Relaxed structures: amorphous Sb22Ge16Te62

A learned potential made each cell by melting and quenching, and DFT then relaxed it at 0 K.

A cell of the glass, with its volume free (16 Ge, 22 Sb and 62 Te atoms), relaxed in r2SCAN+rVV10:
100
Lattice="15.0425 0 0 0 15.0425 0 0 0 15.0425" pbc="T T T"
Sb 7.147 11.764 0.327
Te 11.465 7.475 0.365
Te 13.416 3.093 0.47
Sb 3.618 8.154 0.641
Te 11.177 14.686 0.781
Ge 6.138 4.355 0.865
Te 6.031 1.7 1.026
Te 8.727 4.704 1.077
Te 0.63 14.618 1.138
Sb 14.438 9.131 1.22
Te 9.776 10.683 1.204
Te 1.963 10.35 1.406
Te 5.987 9.301 1.656
Ge 13.383 0.636 1.754
Ge 0.983 3.21 1.801
Ge 11.314 12.518 2.284
Te 7.811 14.099 2.428
Te 0.876 5.766 2.569
Te 4.825 5.387 2.898
Te 3.733 13.238 2.891
Te 11.773 4.306 3.014
Te 13.647 11.583 3.094
Sb 7.2 6.715 3.574
Te 8.419 2.216 3.847
Ge 1.171 14.575 3.835
Te 2.319 2.062 3.918
Ge 13.818 5.49 4.065
Te 13.538 0.907 4.298
Sb 5.388 1.903 4.34
Ge 3.978 10.889 4.311
Te 13.183 8.007 4.46
Te 10.232 8.79 4.476
Sb 5.893 14.091 4.475
Sb 1.269 10.698 4.674
Te 10.121 12.804 4.658
Te 7.617 10.195 5.026
Te 8.069 4.56 5.394
Sb 10.569 0.599 5.736
Ge 10.748 5.18 5.672
Te 1.821 8.141 5.737
Sb 12.771 12.447 5.821
Te 6.061 7.93 5.887
Te 14.338 4.733 6.477
Ge 2.528 14.028 6.794
Te 4.604 11.817 6.851
Ge 14.415 7.505 6.96
Ge 10.489 9.1 7.046
Sb 2.404 3.185 7.176
Te 0.679 12.001 7.221
Te 8.167 14.885 7.212
Te 4.783 1.524 7.26
Te 4.087 5.753 7.265
Te 0.357 0.921 7.391
Te 11.063 3.096 7.405
Te 12.759 10.236 7.658
Te 8.537 10.675 7.718
Te 12.196 14.543 8.002
Sb 8.357 2.505 8.213
Te 10.368 6.755 8.232
Sb 2.775 10.023 8.193
Te 5.329 8.957 9.496
Te 3.175 14.182 9.552
Sb 10.063 13.983 9.748
Te 6.858 5.04 9.886
Te 1.104 7.239 9.853
Sb 3.981 6.441 10.011
Te 2.658 3.255 10.098
Te 13.352 4.397 10.055
Te 6.495 12.894 10.14
Sb 0.614 0.526 10.177
Sb 8.385 7.46 10.241
Te 10.382 10.887 10.292
Te 2.398 11.718 10.658
Te 9.265 1.691 10.787
Te 14.326 13.045 10.839
Sb 12.48 1.966 11.515
Sb 0.625 4.701 11.531
Te 12.646 8.026 11.481
Ge 8.313 11.669 11.662
Ge 4.884 10.803 11.826
Te 11.979 13.926 12.039
Te 5.181 1.553 12.098
Sb 0.339 9.032 12.127
Te 9.781 5.884 12.272
Ge 6.12 14.169 12.445
Sb 7.618 3.948 12.455
Te 3.448 8.713 12.903
Te 14.899 2.021 13.136
Te 7.374 9.727 13.132
Ge 12.86 6.073 13.425
Te 8.606 13.749 13.383
Sb 11.293 9.681 13.571
Te 5.667 5.707 13.708
Te 11.013 2.668 13.885
Te 4.48 12.865 13.973
Te 0.344 7.115 14.237
Te 13.71 11.025 14.247
Sb 3.655 1.231 14.561
Ge 8.697 6.976 14.613
Te 2.685 3.893 14.9

A cell of the glass, with its volume free (16 Ge, 22 Sb and 62 Te atoms), relaxed in r2SCAN+rVV10:
100
Lattice="15.0139 0 0 0 15.0139 0 0 0 15.0139" pbc="T T T"
Te 12.362 6.993 0.201
Ge 3.434 7.495 0.173
Te 10.775 14.852 0.452
Te 8.612 4.178 0.554
Te 7.688 11.992 0.71
Sb 12.165 2.308 0.956
Te 14.532 5.323 1.168
Te 13.702 10.998 1.278
Sb 6.095 1.064 1.493
Te 1.388 8.338 1.97
Te 5.298 6.611 2.128
Te 14.316 0.853 2.153
Sb 2.213 11.054 2.153
Sb 6.367 9.499 2.254
Te 9.795 5.78 2.441
Te 2.272 3.992 2.55
Sb 12.836 8.599 2.611
Te 10.25 9.776 2.603
Te 3.708 0.146 2.662
Ge 10.011 14.681 2.926
Te 7.499 13.992 3.384
Te 6.439 3.234 3.481
Te 10.243 2.139 3.741
Ge 0.229 2.71 3.712
Sb 13.388 4.674 3.758
Ge 13.523 11.777 3.767
Te 4.345 10.515 3.971
Sb 2.608 6.261 4.357
Te 0.977 12.582 4.357
Te 11.384 13.154 4.633
Sb 3.95 2.377 4.747
Ge 8.526 5.769 4.85
Te 7.223 8.173 5.09
Sb 7.795 1.457 5.385
Sb 9.785 9.476 5.374
Ge 13.466 14.922 5.427
Te 14.981 6.196 5.534
Te 10.99 6.897 5.514
Te 13.3 9.901 5.567
Sb 4.756 13.393 5.664
Te 1.187 1.307 5.773
Te 12.028 2.179 6.161
Te 3.942 4.865 6.513
Ge 0.507 11.263 6.941
Te 5.272 0.931 6.961
Te 8.197 3.831 7.037
Te 2.393 9.132 7.018
Te 8.989 13.95 7.026
Te 6.225 11.38 7.234
Sb 1.193 3.89 7.515
Te 2.689 13.202 7.765
Te 13.281 13.461 7.774
Te 10.954 5.45 8.255
Ge 3.881 10.902 8.327
Sb 10.937 0.31 8.588
Te 13.616 2.598 8.682
Ge 0.154 0.355 8.803
Te 5.284 7.583 9.081
Sb 12.624 7.64 9.112
Te 10.502 9.883 9.07
Te 7.956 6.956 9.286
Ge 8.235 12.557 9.303
Te 8.617 2.085 9.427
Te 0.135 5.837 9.555
Te 2.557 2.398 9.676
Te 14.63 10.152 10.033
Sb 1.806 8.154 10.075
Te 6.343 14.365 10.175
Te 5.694 3.84 10.455
Ge 12.036 11.675 10.613
Te 10.446 3.935 10.673
Ge 3.863 5.869 10.848
Te 3.748 10.637 10.948
Sb 1.376 12.33 10.89
Te 10.234 13.756 10.944
Te 13.931 14.324 11.093
Te 7.28 10.631 11.459
Sb 0.544 3.298 11.574
Sb 9.572 8.856 11.634
Sb 7.888 5.397 11.661
Te 12.172 6.881 11.781
Sb 3.799 0.22 12.015
Ge 5.541 2.254 12.598
Te 5.461 7.05 12.672
Sb 7.483 13.833 12.745
Te 1.145 7.708 12.92
Te 8.037 1.662 13.064
Te 11.26 10.737 13.109
Te 12.894 2.32 13.278
Te 2.008 5.077 13.317
Ge 13.399 8.825 13.258
Te 1.793 1.505 13.734
Te 1.232 12.176 13.655
Sb 14.576 14.726 13.757
Ge 7.113 10.131 14.018
Te 5.009 13.813 14.178
Te 8.448 8 14.674
Te 4.785 3.394 14.829
Ge 6.514 5.741 14.917
Te 4.541 10.002 14.923

A cell of the glass, with its volume free (16 Ge, 22 Sb and 62 Te atoms), relaxed in r2SCAN+rVV10:
100
Lattice="15.0056 0 0 0 15.0056 0 0 0 15.0056" pbc="T T T"
Te 5.709 12.02 0.124
Te 10.249 6.165 0.273
Te 0.092 12.819 0.63
Te 11.741 0.063 0.848
Te 0.502 2.44 0.801
Ge 7.984 2.703 0.753
Sb 9.763 12.94 0.897
Te 7.242 0.097 1.044
Sb 11.79 3.807 0.979
Te 11.767 10.623 1.006
Sb 2.447 0.122 1.249
Te 4.314 2.321 1.327
Te 3.717 10.031 1.397
Te 7.793 10.306 1.472
Te 13.945 5.581 1.847
Te 5.579 6.732 1.866
Ge 14.336 10.531 2.049
Ge 2.327 3.763 2.322
Sb 8.127 4.964 2.526
Te 1.658 8.219 2.548
Ge 4.311 12.474 2.472
Ge 3.302 6.12 2.767
Sb 10.328 8.746 2.974
Te 10.623 3.757 3.592
Te 11.565 14.68 3.625
Sb 7.293 14.636 3.894
Te 6.585 11.901 3.986
Te 0.762 0.402 4.103
Sb 13.289 1.856 4.1
Te 12.71 7.92 4.281
Te 6.413 3.461 4.354
Te 14.249 11.859 4.421
Te 10.342 11.1 4.737
Te 4.677 0.411 4.817
Te 8.397 7.246 4.754
Te 2.075 3.059 4.912
Sb 1.85 9.936 5.202
Te 3.339 5.708 5.391
Te 4.59 8.999 5.526
Te 3.465 13.015 5.708
Sb 8.588 2.247 5.942
Ge 12.669 10.238 5.943
Sb 10.751 6.204 6.033
Sb 6.269 5.399 6.521
Ge 0.919 13.819 6.471
Te 0.514 7.74 6.563
Te 14.701 4.296 6.746
Te 12.908 2.008 6.889
Sb 8.676 9.89 6.881
Te 10.602 14.905 6.97
Ge 11.644 12.401 7.472
Sb 6.549 0.919 7.648
Te 8.856 4.432 7.728
Te 4.859 3.245 7.899
Te 10.688 8.291 8.002
Te 1.547 11.206 8.037
Te 2.022 0.661 8.188
Sb 4.15 9.318 8.335
Te 12.941 5.521 8.616
Sb 2.609 6.765 8.593
Sb 14.443 9.397 8.636
Te 5.103 12.907 8.619
Te 6.73 7.972 8.692
Te 9.368 11.822 8.863
Te 13.252 13.335 9.488
Sb 14.551 1.253 9.924
Sb 10.758 14.816 9.936
Te 8.189 1.595 9.985
Ge 3.12 14.084 10.085
Ge 6 3.668 10.388
Te 1.296 3.678 10.469
Ge 14.58 5.708 10.679
Te 1.121 7.994 10.77
Te 11.841 2.162 10.877
Te 4.241 5.721 11.053
Te 6.356 12.699 11.125
Te 4.415 1.52 11.237
Te 8.801 6.112 11.203
Ge 6.404 7.231 11.196
Te 3.549 10.068 11.431
Te 0.555 11.893 11.524
Te 11.68 9.329 11.571
Ge 9.181 10.387 11.901
Sb 6.826 0.264 12.111
Te 0.457 0.587 12.577
Te 12.987 5.291 12.739
Te 5.863 9.091 12.969
Te 9.582 12.902 13.095
Sb 13.566 13.063 13.191
Sb 2.093 2.968 13.299
Ge 8.761 4.808 13.453
Ge 12.903 10.415 13.514
Te 9.825 2.413 13.774
Sb 2.137 11.395 13.812
Te 3.654 13.916 13.85
Te 6.341 3.993 14.01
Te 2.128 5.865 14.058
Te 0.005 8.916 14.081
Te 8.608 8.819 14.195
Ge 14.64 6.3 14.465

A cell of the glass, with its volume free (16 Ge, 22 Sb and 62 Te atoms), relaxed in r2SCAN+rVV10:
100
Lattice="15.1168 0 0 0 15.1168 0 0 0 15.1168" pbc="T T T"
Te 1.118 13.901 0.148
Te 12.645 0.84 0.202
Te 7.105 1.386 0.28
Ge 3.033 0.609 0.727
Te 12.868 5.064 0.766
Sb 2.839 8.502 1.137
Ge 10.237 6.298 1.323
Sb 9.394 0.28 1.621
Te 7.963 8.26 1.617
Te 9.465 12.067 1.576
Te 0.387 9.822 1.933
Sb 2.755 12.1 2.232
Sb 14.57 14.928 2.213
Sb 12.533 2.692 2.331
Te 2.3 5.952 2.289
Te 1.74 2.251 2.389
Te 13.162 12.433 2.375
Te 4.643 14.303 2.398
Te 9.76 2.847 2.855
Sb 14.143 6.641 2.857
Te 11.931 8.821 3.068
Sb 7.233 12.087 3.291
Te 3.886 9.626 3.553
Ge 9.315 8.571 3.792
Te 6.088 5.124 4.026
Te 8.174 14.66 4.135
Te 6.019 2.401 4.237
Te 1.191 13.121 4.403
Sb 2.711 0.434 4.831
Te 13.15 4.826 4.876
Sb 10.817 13.044 5.045
Te 9.335 6.287 5.069
Te 12.572 0.202 5.36
Te 8.574 10.562 5.355
Te 0.15 8.208 5.543
Ge 12.671 8.846 5.638
Te 13.108 11.428 6.093
Ge 5.531 5.748 6.504
Ge 14.942 5.783 6.517
Te 3.266 7.021 6.458
Te 9.372 2.948 6.617
Te 4.122 10.861 6.573
Te 2.083 4.487 6.681
Ge 6.854 1.776 6.76
Te 0.896 1.332 6.976
Sb 11.234 6.937 7.068
Te 5.851 13.04 7.108
Te 7.191 7.543 7.397
Ge 14.897 13.969 7.469
Te 3.74 14.906 7.46
Ge 11.148 0.723 7.6
Te 9.545 13.581 7.578
Te 1.623 10.679 7.935
Te 5.332 3.629 7.98
Sb 12.713 3.347 8.578
Te 10.105 8.966 8.689
Sb 5.671 9.47 8.812
Sb 11.795 11.692 8.868
Te 13.978 5.929 8.956
Sb 10.003 4.363 9.052
Te 13.039 14.33 9.433
Te 1.619 13.174 9.547
Te 14.109 9.927 9.668
Te 3.633 8.133 10.207
Ge 7.346 12.305 10.516
Te 2.398 3.399 10.649
Te 7.075 5.3 10.801
Te 9.456 2.082 10.852
Ge 11.853 8.716 10.869
Te 13.441 2.336 11.124
Te 4.725 12.563 11.226
Te 5.613 1.081 11.446
Sb 14.763 12.34 11.437
Te 7.396 9.701 11.471
Te 11.33 5.765 11.74
Te 10.881 11.075 11.705
Sb 0.189 4.589 11.925
Te 0.934 15.08 11.906
Sb 4.44 5.817 12.04
Ge 7.279 3.092 12.429
Sb 4.765 9.672 12.583
Sb 8.668 6.723 12.82
Te 8.533 13.535 12.771
Sb 11.151 3.196 12.915
Sb 3.092 1.811 13.032
Te 1.413 10.73 13.066
Te 1.766 6.966 13.307
Ge 6.326 14.753 13.595
Te 13.383 7.992 13.782
Ge 4.328 13.255 13.801
Te 5.733 7.362 14.119
Sb 8.376 11.04 14.243
Te 0.586 3.081 14.433
Te 4.692 3.915 14.525
Ge 14.51 10.191 14.63
Te 8.843 4.609 14.721
Te 10.794 8.448 14.834
Te 12.674 12.089 14.793
Ge 2.304 5.017 14.945
Te 5.638 11.276 15.101
